Relaxed structures from a DFT study of Ta(HF)NF adsorbed on N-terminated ε-TaN(10-11)

They can include metastable forms and reference structures, such as a clean host or a free molecule. Learned potentials proposed many of the starting structures, and made any amorphous part.

A slab (F2HN49Ta49), relaxed in rev-vdW-DF2 with the first 56 atoms held:
101
Lattice="10.7408 0 0 0 10.4199 0 0 0 25" pbc="T T F"
N 3.712 1.023 6
N 9.083 3.628 6
N 3.712 6.233 6
N 9.083 8.838 6
Ta 5.541 0 6.553
Ta 0.17 2.605 6.553
Ta 5.541 5.21 6.553
Ta 0.17 7.815 6.553
Ta 2.224 0 6.961
N 7.594 0.559 6.961
Ta 7.594 2.605 6.961
N 2.224 3.164 6.961
Ta 2.224 5.21 6.961
N 7.594 5.769 6.961
Ta 7.594 7.815 6.961
N 2.224 8.374 6.961
Ta 9.648 0 7.369
Ta 4.277 2.605 7.369
Ta 9.648 5.21 7.369
Ta 4.277 7.815 7.369
N 0.735 1.023 7.922
N 6.106 3.628 7.922
N 0.735 6.233 7.922
N 6.106 8.838 7.922
N 5.292 1.023 8.447
N 10.662 3.628 8.447
N 5.292 6.233 8.447
N 10.662 8.838 8.447
Ta 7.12 0 9
Ta 1.75 2.605 9
Ta 7.12 5.21 9
Ta 1.75 7.815 9
Ta 3.803 0 9.408
N 9.174 0.559 9.408
Ta 9.174 2.605 9.408
N 3.803 3.164 9.408
Ta 3.803 5.21 9.408
N 9.174 5.769 9.408
Ta 9.174 7.815 9.408
N 3.803 8.374 9.408
Ta 0.486 0 9.816
Ta 5.857 2.605 9.816
Ta 0.486 5.21 9.816
Ta 5.857 7.815 9.816
N 2.315 1.023 10.369
N 7.685 3.628 10.369
N 2.315 6.233 10.369
N 7.685 8.838 10.369
N 6.872 1.023 10.894
N 1.501 3.628 10.894
N 6.872 6.233 10.894
N 1.501 8.838 10.894
Ta 8.7 0 11.447
Ta 3.33 2.605 11.447
Ta 8.7 5.21 11.447
Ta 3.33 7.815 11.447
N 5.38 3.155 11.843
N 0.019 5.772 11.846
Ta 0.013 7.811 11.848
N 0.012 0.566 11.862
Ta 0.029 2.602 11.864
Ta 5.385 5.2 11.857
N 5.38 8.354 11.867
Ta 5.398 10.394 11.851
Ta 2.068 0.008 12.272
Ta 7.432 2.602 12.264
Ta 2.067 5.21 12.281
Ta 7.429 7.817 12.268
N 3.911 1.005 12.786
N 9.266 3.633 12.796
N 3.893 6.23 12.805
N 9.268 8.842 12.801
N 8.421 1.014 13.347
N 3.068 3.579 13.311
N 8.402 6.229 13.326
N 3.047 8.828 13.313
Ta 10.344 0.043 13.945
Ta 4.993 2.572 13.9
Ta 10.275 5.278 13.892
Ta 4.958 7.787 13.954
N 1.655 0.589 14.345
N 7.004 3.158 14.331
Ta 6.877 5.176 14.263
Ta 1.49 7.89 14.271
N 6.988 8.384 14.328
Ta 6.882 10.398 14.271
Ta 1.593 2.595 14.387
N 1.613 5.848 14.401
Ta 9.083 2.668 14.581
Ta 9.089 7.862 14.606
Ta 3.736 10.412 14.6
Ta 3.741 5.121 14.664
N 5.381 0.961 15.15
N 5.392 6.119 15.166
N 0.004 8.84 15.158
N 10.704 3.679 15.318
N 2.665 3.796 15.927
Ta 1.171 4.923 16.252
H 2.824 7.413 16.344
F 2.406 6.803 17.052
F 0.608 5.039 18.062

A slab (F2HN49Ta49), relaxed in rev-vdW-DF2 with the first 56 atoms held:
101
Lattice="10.7408 0 0 0 10.4199 0 0 0 25" pbc="T T F"
N 3.712 1.023 6
N 9.083 3.628 6
N 3.712 6.233 6
N 9.083 8.838 6
Ta 5.541 0 6.553
Ta 0.17 2.605 6.553
Ta 5.541 5.21 6.553
Ta 0.17 7.815 6.553
Ta 2.224 0 6.961
N 7.594 0.559 6.961
Ta 7.594 2.605 6.961
N 2.224 3.164 6.961
Ta 2.224 5.21 6.961
N 7.594 5.769 6.961
Ta 7.594 7.815 6.961
N 2.224 8.374 6.961
Ta 9.648 0 7.369
Ta 4.277 2.605 7.369
Ta 9.648 5.21 7.369
Ta 4.277 7.815 7.369
N 0.735 1.023 7.922
N 6.106 3.628 7.922
N 0.735 6.233 7.922
N 6.106 8.838 7.922
N 5.292 1.023 8.447
N 10.662 3.628 8.447
N 5.292 6.233 8.447
N 10.662 8.838 8.447
Ta 7.12 0 9
Ta 1.75 2.605 9
Ta 7.12 5.21 9
Ta 1.75 7.815 9
Ta 3.803 0 9.408
N 9.174 0.559 9.408
Ta 9.174 2.605 9.408
N 3.803 3.164 9.408
Ta 3.803 5.21 9.408
N 9.174 5.769 9.408
Ta 9.174 7.815 9.408
N 3.803 8.374 9.408
Ta 0.486 0 9.816
Ta 5.857 2.605 9.816
Ta 0.486 5.21 9.816
Ta 5.857 7.815 9.816
N 2.315 1.023 10.369
N 7.685 3.628 10.369
N 2.315 6.233 10.369
N 7.685 8.838 10.369
N 6.872 1.023 10.894
N 1.501 3.628 10.894
N 6.872 6.233 10.894
N 1.501 8.838 10.894
Ta 8.7 0 11.447
Ta 3.33 2.605 11.447
Ta 8.7 5.21 11.447
Ta 3.33 7.815 11.447
Ta 0.021 2.585 11.848
N 5.381 8.374 11.844
N 0.016 0.545 11.867
N 5.384 3.166 11.859
Ta 5.39 5.209 11.872
N 0.005 5.761 11.85
Ta 0.02 7.804 11.859
Ta 5.391 10.412 11.861
Ta 2.065 5.201 12.246
Ta 2.073 0.007 12.27
Ta 7.442 2.61 12.262
Ta 7.429 7.811 12.279
N 3.9 1.03 12.794
N 9.275 3.618 12.787
N 3.907 6.25 12.808
N 9.279 8.835 12.814
N 8.42 1.008 13.328
N 3.034 3.594 13.342
N 3.032 8.818 13.338
N 8.396 6.195 13.356
Ta 10.361 0.004 13.947
Ta 4.977 2.611 13.928
Ta 10.319 5.213 13.919
Ta 4.953 7.85 13.906
Ta 6.897 0.008 14.268
N 1.63 0.594 14.332
Ta 1.486 2.605 14.27
N 7.002 3.216 14.307
Ta 6.852 5.213 14.307
N 1.591 5.747 14.268
Ta 1.531 7.756 14.274
N 6.985 8.402 14.332
Ta 9.088 2.638 14.598
Ta 3.616 5.259 14.613
Ta 9.107 7.841 14.609
Ta 3.684 0.022 14.669
N 5.413 0.991 15.123
N 10.735 3.583 15.154
N 0.044 8.753 15.216
N 5.4 6.244 15.407
N 4.128 8.806 15.756
Ta 4.182 7.135 16.646
H 0.994 8.411 16.704
F 1.665 8.034 17.319
F 4.158 6.732 18.505

A slab (F2HN49Ta49), relaxed in rev-vdW-DF2 with the first 56 atoms held:
101
Lattice="10.7408 0 0 0 10.4199 0 0 0 25" pbc="T T F"
N 3.712 1.023 6
N 9.083 3.628 6
N 3.712 6.233 6
N 9.083 8.838 6
Ta 5.541 0 6.553
Ta 0.17 2.605 6.553
Ta 5.541 5.21 6.553
Ta 0.17 7.815 6.553
Ta 2.224 0 6.961
N 7.594 0.559 6.961
Ta 7.594 2.605 6.961
N 2.224 3.164 6.961
Ta 2.224 5.21 6.961
N 7.594 5.769 6.961
Ta 7.594 7.815 6.961
N 2.224 8.374 6.961
Ta 9.648 0 7.369
Ta 4.277 2.605 7.369
Ta 9.648 5.21 7.369
Ta 4.277 7.815 7.369
N 0.735 1.023 7.922
N 6.106 3.628 7.922
N 0.735 6.233 7.922
N 6.106 8.838 7.922
N 5.292 1.023 8.447
N 10.662 3.628 8.447
N 5.292 6.233 8.447
N 10.662 8.838 8.447
Ta 7.12 0 9
Ta 1.75 2.605 9
Ta 7.12 5.21 9
Ta 1.75 7.815 9
Ta 3.803 0 9.408
N 9.174 0.559 9.408
Ta 9.174 2.605 9.408
N 3.803 3.164 9.408
Ta 3.803 5.21 9.408
N 9.174 5.769 9.408
Ta 9.174 7.815 9.408
N 3.803 8.374 9.408
Ta 0.486 0 9.816
Ta 5.857 2.605 9.816
Ta 0.486 5.21 9.816
Ta 5.857 7.815 9.816
N 2.315 1.023 10.369
N 7.685 3.628 10.369
N 2.315 6.233 10.369
N 7.685 8.838 10.369
N 6.872 1.023 10.894
N 1.501 3.628 10.894
N 6.872 6.233 10.894
N 1.501 8.838 10.894
Ta 8.7 0 11.447
Ta 3.33 2.605 11.447
Ta 8.7 5.21 11.447
Ta 3.33 7.815 11.447
N 0.009 0.553 11.842
N 5.389 3.163 11.847
Ta 0.027 7.79 11.85
Ta 0.014 2.597 11.858
Ta 5.388 5.202 11.856
N 0.011 5.752 11.861
N 5.383 8.377 11.861
Ta 5.401 10.413 11.864
Ta 7.438 2.602 12.282
Ta 2.063 5.214 12.265
Ta 7.438 7.818 12.27
Ta 2.059 10.417 12.264
N 3.893 1.02 12.793
N 9.262 3.627 12.807
N 3.901 6.237 12.802
N 9.281 8.822 12.783
N 8.437 0.981 13.317
N 3.032 3.622 13.324
N 8.415 6.216 13.329
N 3.05 8.828 13.344
Ta 4.899 2.658 13.89
Ta 10.349 5.19 13.942
Ta 4.974 7.855 13.943
Ta 10.361 10.396 13.902
N 1.63 0.557 14.334
Ta 1.509 2.574 14.265
Ta 6.855 5.277 14.274
N 1.626 5.783 14.328
Ta 1.508 7.799 14.27
N 7.024 8.395 14.343
N 6.978 3.237 14.414
Ta 6.968 10.4 14.377
Ta 3.705 0.054 14.583
Ta 3.72 5.248 14.603
Ta 9.11 7.828 14.592
Ta 9.117 2.536 14.679
N 0.023 3.529 15.17
N 5.373 6.23 15.16
N 0.014 8.788 15.152
N 5.338 1.052 15.294
N 8.04 1.241 15.957
Ta 6.531 2.335 16.223
F 6.644 3.549 17.784
F 5.566 1.478 18.249
H 5.862 2.318 18.623

A slab (F2HN49Ta49), relaxed in rev-vdW-DF2 with the first 56 atoms held:
101
Lattice="10.7408 0 0 0 10.4199 0 0 0 25" pbc="T T F"
N 3.712 1.023 6
N 9.083 3.628 6
N 3.712 6.233 6
N 9.083 8.838 6
Ta 5.541 0 6.553
Ta 0.17 2.605 6.553
Ta 5.541 5.21 6.553
Ta 0.17 7.815 6.553
Ta 2.224 0 6.961
N 7.594 0.559 6.961
Ta 7.594 2.605 6.961
N 2.224 3.164 6.961
Ta 2.224 5.21 6.961
N 7.594 5.769 6.961
Ta 7.594 7.815 6.961
N 2.224 8.374 6.961
Ta 9.648 0 7.369
Ta 4.277 2.605 7.369
Ta 9.648 5.21 7.369
Ta 4.277 7.815 7.369
N 0.735 1.023 7.922
N 6.106 3.628 7.922
N 0.735 6.233 7.922
N 6.106 8.838 7.922
N 5.292 1.023 8.447
N 10.662 3.628 8.447
N 5.292 6.233 8.447
N 10.662 8.838 8.447
Ta 7.12 0 9
Ta 1.75 2.605 9
Ta 7.12 5.21 9
Ta 1.75 7.815 9
Ta 3.803 0 9.408
N 9.174 0.559 9.408
Ta 9.174 2.605 9.408
N 3.803 3.164 9.408
Ta 3.803 5.21 9.408
N 9.174 5.769 9.408
Ta 9.174 7.815 9.408
N 3.803 8.374 9.408
Ta 0.486 0 9.816
Ta 5.857 2.605 9.816
Ta 0.486 5.21 9.816
Ta 5.857 7.815 9.816
N 2.315 1.023 10.369
N 7.685 3.628 10.369
N 2.315 6.233 10.369
N 7.685 8.838 10.369
N 6.872 1.023 10.894
N 1.501 3.628 10.894
N 6.872 6.233 10.894
N 1.501 8.838 10.894
Ta 8.7 0 11.447
Ta 3.33 2.605 11.447
Ta 8.7 5.21 11.447
Ta 3.33 7.815 11.447
N 5.379 3.158 11.842
N 0.019 5.769 11.849
Ta 5.399 10.394 11.849
N 0.012 0.562 11.861
Ta 0.03 2.599 11.864
Ta 5.384 5.202 11.859
Ta 0.018 7.808 11.856
N 5.381 8.355 11.861
Ta 2.068 0.003 12.27
Ta 7.43 2.603 12.263
Ta 2.068 5.208 12.283
Ta 7.433 7.818 12.265
N 3.912 1.006 12.782
N 9.264 3.628 12.793
N 3.89 6.231 12.808
N 9.27 8.842 12.802
N 8.419 1.013 13.345
N 3.065 3.584 13.315
N 8.404 6.226 13.326
N 3.045 8.82 13.326
Ta 10.343 0.041 13.942
Ta 4.99 2.58 13.902
Ta 10.272 5.267 13.894
Ta 4.978 7.793 13.942
N 1.656 0.577 14.342
N 7 3.163 14.333
Ta 6.877 5.18 14.266
Ta 1.483 7.887 14.272
N 6.995 8.385 14.328
Ta 6.878 10.401 14.27
Ta 1.602 2.58 14.379
N 1.614 5.854 14.431
Ta 3.742 0.009 14.59
Ta 9.075 2.66 14.579
Ta 9.089 7.854 14.603
Ta 3.742 5.134 14.675
N 5.385 0.973 15.151
N 5.386 6.132 15.171
N 0 8.838 15.163
N 10.705 3.652 15.315
N 2.667 3.807 15.95
Ta 1.153 4.896 16.235
F 1.962 6.861 17.422
F 0.595 5.043 18.126
H 1.454 6.462 18.146
